Relaxed structures: Fm-3m Ca(111) on Fm-3m CeO2(111)

1 cell of Ca(111) on 1 of CeO2(111), with [1-10] along [10-1]; the film is strained by −2.4% and −2.4% in the plane and +0.5% along its normal. The learned potential PET-MAD placed the film on the substrate, for up to three pairs of terminations. DFT then relaxed up to 6 Å on each side of the interface, with the rest of the substrate held and the rest of the film rigid, and the same atoms of each slab alone.

The interface (Ca4Ce6O12), relaxed in r2SCAN+rVV10:
22
Lattice="3.8341 0 0 -1.917 3.3204 0 0 0 43.2" pbc="T T F"
O 0.004 0.002 7.212
Ce 1.919 1.106 7.967
O 0.002 2.215 8.766
O 1.918 1.107 10.287
Ce -0.002 2.216 11.082
O 0 0 11.857
O 0 2.214 13.419
Ce 0 0 14.202
O 1.917 1.107 14.985
O 0 0 16.55
Ce 1.917 1.107 17.332
O 0 2.214 18.115
O 1.918 1.107 19.731
Ce 0.001 2.213 20.42
O -1.916 3.32 21.398
O 0.002 2.212 23.187
Ce -1.915 3.319 23.568
O 1.922 1.105 25.21
Ca 0.001 2.214 26.266
Ca 1.926 1.109 29.58
Ca 0.004 0.004 32.835
Ca 0.001 2.226 36.002

The strained slab of Fm-3m Ca(111) alone (Ca4), relaxed in r2SCAN+rVV10:
4
Lattice="3.8341 0 0 -1.917 3.3204 0 0 0 23.04" pbc="T T F"
Ca 0.006 2.199 6.76
Ca 1.923 1.095 9.904
Ca -1.9 3.317 13.113
Ca 0.015 2.218 16.28
